Relaxed structures from a DFT study of SiF4 adsorbed on θ-TaN(0001), with a full layer of NH in the places of the next N

They can include metastable forms and reference structures, such as a clean host or a free molecule. Learned potentials proposed many of the starting structures, and made any amorphous part.

A slab (F4H12N48SiTa48), relaxed in r2SCAN+rVV10 with the first 36 atoms held:
113
Lattice="10.1499 0 0 -5.0749 8.79 0 0 0 28" pbc="T T F"
Ta 0 0 5
Ta 5.075 0 5
Ta 2.537 1.465 5
Ta 7.612 1.465 5
Ta 0 2.93 5
Ta 5.075 2.93 5
Ta -2.537 4.395 5
Ta 2.537 4.395 5
Ta 0 5.86 5
Ta 5.075 5.86 5
Ta -2.537 7.325 5
Ta 2.537 7.325 5
N 3.383 0 6.44
N 8.458 0 6.44
N 0.846 1.465 6.44
N 5.921 1.465 6.44
N -1.692 2.93 6.44
N 3.383 2.93 6.44
N 0.846 4.395 6.44
N 5.921 4.395 6.44
N -1.692 5.86 6.44
N 3.383 5.86 6.44
N -4.229 7.325 6.44
N 0.846 7.325 6.44
Ta 0 0 7.88
Ta 5.075 0 7.88
Ta 2.537 1.465 7.88
Ta 7.612 1.465 7.88
Ta 0 2.93 7.88
Ta 5.075 2.93 7.88
Ta -2.537 4.395 7.88
Ta 2.537 4.395 7.88
Ta 0 5.86 7.88
Ta 5.075 5.86 7.88
Ta -2.537 7.325 7.88
Ta 2.537 7.325 7.88
N 8.458 0 9.313
N 0.845 1.465 9.314
N 5.92 1.465 9.313
N -1.691 2.93 9.312
N 3.382 2.929 9.313
N 0.846 4.395 9.314
N 5.92 4.395 9.312
N -1.691 5.86 9.313
N 3.383 5.859 9.313
N -4.229 7.324 9.314
N 0.845 7.324 9.313
N -1.693 8.788 9.313
Ta 0 0 10.772
Ta 2.534 1.463 10.77
Ta 7.611 1.464 10.768
Ta 0 2.931 10.77
Ta 5.073 2.927 10.768
Ta -2.537 4.395 10.764
Ta 2.538 4.394 10.772
Ta 0 5.858 10.773
Ta 5.076 5.86 10.768
Ta -2.538 7.322 10.774
Ta 2.538 7.323 10.769
Ta -0.003 8.787 10.768
N 8.457 0.002 12.175
N 0.84 1.469 12.176
N 5.917 1.459 12.171
N 3.382 2.927 12.175
N 8.455 2.931 12.17
N 0.843 4.4 12.181
N 5.921 4.391 12.171
N -1.687 5.863 12.174
N 3.389 5.858 12.174
N -4.221 7.325 12.185
N 0.844 7.321 12.175
N -1.698 8.78 12.178
Ta 0.001 0 13.643
Ta 2.526 1.458 13.635
Ta 7.608 1.474 13.636
Ta -0.01 2.945 13.645
Ta 5.076 2.927 13.639
Ta 2.537 4.395 13.643
Ta 7.594 4.389 13.611
Ta 5.087 5.857 13.641
Ta 2.542 7.321 13.634
Ta -0.011 8.778 13.629
Ta 0.004 5.863 13.656
Ta -2.538 7.3 13.661
N 3.375 0.015 14.847
N 0.876 7.339 14.844
N 8.456 0.009 14.863
N 0.841 1.469 14.865
N 5.918 1.461 14.86
N 3.382 2.927 14.863
N 8.451 2.937 14.875
N 0.856 4.394 14.875
N 5.916 4.387 14.857
N 3.384 5.862 14.863
N 5.909 7.33 14.869
N -1.616 5.903 15.149
H -1.803 4.89 15.379
H 3.446 0.007 15.858
H 8.449 0.001 15.875
H 5.906 1.438 15.873
H 0.858 1.47 15.878
H 3.381 2.922 15.875
H 8.415 2.905 15.889
H 0.828 4.431 15.889
H 6.001 4.411 15.868
H 3.384 5.88 15.876
H -4.2 7.33 15.883
H 0.8 7.384 15.855
Si -1.633 6.175 16.953
F -0.707 7.552 17.04
F -2.577 4.803 17.192
F -2.889 7.06 17.493
F -0.39 5.358 17.615

A slab (F4H12N48SiTa48), relaxed in rev-vdW-DF2 with the first 36 atoms held:
113
Lattice="10.1844 0 0 -5.0922 8.8199 0 0 0 28.0952" pbc="T T F"
Ta 0 0 5.017
Ta 5.092 0 5.017
Ta 2.546 1.47 5.017
Ta 7.638 1.47 5.017
Ta 0 2.94 5.017
Ta 5.092 2.94 5.017
Ta -2.546 4.41 5.017
Ta 2.546 4.41 5.017
Ta 0 5.88 5.017
Ta 5.092 5.88 5.017
Ta -2.546 7.35 5.017
Ta 2.546 7.35 5.017
N 3.394 0 6.462
N 8.487 0 6.462
N 0.849 1.47 6.462
N 5.941 1.47 6.462
N -1.698 2.94 6.462
N 3.395 2.94 6.462
N 0.849 4.41 6.462
N 5.941 4.41 6.462
N -1.698 5.88 6.462
N 3.394 5.88 6.462
N -4.243 7.35 6.462
N 0.849 7.35 6.462
Ta 0 0 7.907
Ta 5.092 0 7.907
Ta 2.546 1.47 7.907
Ta 7.638 1.47 7.907
Ta 0 2.94 7.907
Ta 5.092 2.94 7.907
Ta -2.546 4.41 7.907
Ta 2.546 4.41 7.907
Ta 0 5.88 7.907
Ta 5.092 5.88 7.907
Ta -2.546 7.35 7.907
Ta 2.546 7.35 7.907
N 3.395 0 9.345
N 8.487 0 9.345
N 0.848 1.47 9.345
N 5.941 1.47 9.345
N -1.698 2.94 9.345
N 3.395 2.94 9.345
N 0.849 4.41 9.345
N 5.941 4.41 9.345
N -1.698 5.879 9.345
N 3.395 5.88 9.345
N -4.244 7.35 9.345
N 0.848 7.35 9.345
Ta 10.184 -0.001 10.806
Ta 2.546 1.469 10.806
Ta 7.638 1.469 10.806
Ta -0.001 2.939 10.806
Ta 5.092 2.939 10.806
Ta 2.546 4.409 10.806
Ta 7.638 4.409 10.808
Ta -0.001 5.879 10.806
Ta 5.092 5.879 10.806
Ta -2.547 7.349 10.806
Ta 2.546 7.349 10.806
Ta -0.001 8.819 10.806
N 3.395 0 12.215
N 8.487 0 12.215
N 0.849 1.47 12.215
N 5.94 1.469 12.215
N -1.698 2.94 12.217
N 3.395 2.94 12.215
N 0.85 4.41 12.215
N 5.941 4.41 12.217
N -1.698 5.879 12.217
N 3.395 5.88 12.215
N 0.849 7.35 12.215
N -4.244 7.351 12.215
Ta 10.183 0 13.683
Ta 2.545 1.469 13.682
Ta 7.636 1.469 13.68
Ta 0 2.94 13.68
Ta 5.092 2.938 13.68
Ta 2.547 4.409 13.683
Ta 7.638 4.409 13.691
Ta 0 5.878 13.68
Ta 5.092 5.88 13.68
Ta -2.548 7.349 13.68
Ta 2.546 7.349 13.682
Ta -0.001 8.818 13.683
N 3.395 0 14.922
N 8.487 0.002 14.922
N 0.849 1.472 14.922
N 5.941 1.47 14.921
N -1.694 2.937 14.923
N 3.396 2.941 14.922
N 0.85 4.411 14.921
N 5.936 4.411 14.923
N -1.694 5.885 14.923
N 3.396 5.881 14.922
N -4.243 7.352 14.921
N 0.849 7.35 14.922
H 3.397 0.007 15.944
H 8.489 0.004 15.944
H 0.854 1.476 15.944
H 5.947 1.482 15.943
H -1.666 2.898 15.942
H 3.398 2.944 15.944
H 0.845 4.416 15.943
H 5.889 4.415 15.941
H -1.667 5.934 15.941
H 3.398 5.888 15.944
H -4.237 7.35 15.943
H 0.854 7.355 15.944
F 6.887 3.13 18.089
F -1.058 4.404 18.088
F -3.28 5.706 18.09
Si -2.545 4.413 18.606
F -2.544 4.413 20.18

A slab (F4H12N48SiTa48), relaxed in vdW-DF2 with the first 36 atoms held:
113
Lattice="10.427 0 0 -5.2135 9.03 0 0 0 28.7644" pbc="T T F"
Ta 0 0 5.136
Ta 5.214 0 5.136
Ta 2.606 1.505 5.136
Ta 7.82 1.505 5.136
Ta 0 3.01 5.136
Ta 5.214 3.01 5.136
Ta -2.606 4.515 5.136
Ta 2.606 4.515 5.136
Ta 0 6.02 5.136
Ta 5.213 6.02 5.136
Ta -2.606 7.525 5.136
Ta 2.606 7.525 5.136
N 3.475 0 6.616
N 8.689 0 6.616
N 0.869 1.505 6.616
N 6.083 1.505 6.616
N -1.738 3.01 6.616
N 3.475 3.01 6.616
N 0.869 4.515 6.616
N 6.083 4.515 6.616
N -1.738 6.02 6.616
N 3.475 6.02 6.616
N -4.345 7.525 6.616
N 0.869 7.525 6.616
Ta 0 0 8.095
Ta 5.214 0 8.095
Ta 2.606 1.505 8.095
Ta 7.82 1.505 8.095
Ta 0 3.01 8.095
Ta 5.214 3.01 8.095
Ta -2.606 4.515 8.095
Ta 2.606 4.515 8.095
Ta 0 6.02 8.095
Ta 5.213 6.02 8.095
Ta -2.606 7.525 8.095
Ta 2.606 7.525 8.095
N 3.475 -0.001 9.566
N 8.689 0 9.566
N 0.868 1.505 9.566
N 6.082 1.504 9.566
N -1.738 3.01 9.566
N 3.475 3.01 9.566
N 0.869 4.514 9.566
N 6.083 4.515 9.566
N -1.738 6.019 9.566
N 3.475 6.019 9.566
N -4.345 7.525 9.566
N 0.869 7.525 9.566
Ta 10.426 -0.001 11.065
Ta 2.606 1.504 11.065
Ta 7.819 1.504 11.065
Ta -0.001 3.009 11.065
Ta 5.213 3.009 11.065
Ta 2.606 4.514 11.065
Ta 7.82 4.514 11.067
Ta -0.001 6.019 11.065
Ta 5.213 6.019 11.065
Ta -2.607 7.524 11.065
Ta 2.606 7.524 11.065
Ta -0.001 9.029 11.065
N 3.475 -0.001 12.506
N 8.689 -0.001 12.506
N 0.869 1.504 12.506
N 6.082 1.504 12.506
N -1.738 3.01 12.508
N 3.475 3.009 12.506
N 0.869 4.514 12.506
N 6.082 4.514 12.508
N -1.738 6.019 12.508
N 3.475 6.019 12.506
N -4.346 7.525 12.506
N 0.869 7.524 12.506
Ta 10.426 0 14.011
Ta 2.606 1.504 14.011
Ta 7.818 1.504 14.008
Ta 0 3.01 14.008
Ta 5.214 3.007 14.008
Ta 2.607 4.514 14.011
Ta 7.819 4.514 14.019
Ta 0 6.017 14.008
Ta 5.214 6.02 14.008
Ta -2.609 7.524 14.008
Ta 2.606 7.524 14.011
Ta -0.001 9.028 14.012
N 3.476 0 15.26
N 8.689 0.002 15.26
N 0.869 1.506 15.26
N 6.082 1.505 15.259
N -1.734 3.005 15.261
N 3.477 3.011 15.26
N 0.87 4.516 15.259
N 6.077 4.516 15.261
N -1.734 6.026 15.261
N 3.477 6.021 15.26
N -4.345 7.527 15.259
N 0.869 7.525 15.26
H 3.476 0.004 16.277
H 8.69 0.004 16.277
H 0.872 1.51 16.278
H 6.089 1.517 16.276
H -1.708 2.965 16.275
H 3.479 3.012 16.277
H 0.862 4.519 16.276
H 6.028 4.518 16.275
H 3.478 6.026 16.278
H -1.707 6.073 16.275
H -4.338 7.521 16.276
H 0.873 7.527 16.277
F 7.076 3.222 18.382
F -1.105 4.522 18.374
F -3.354 5.816 18.374
Si -2.602 4.522 18.897
F -2.599 4.527 20.482
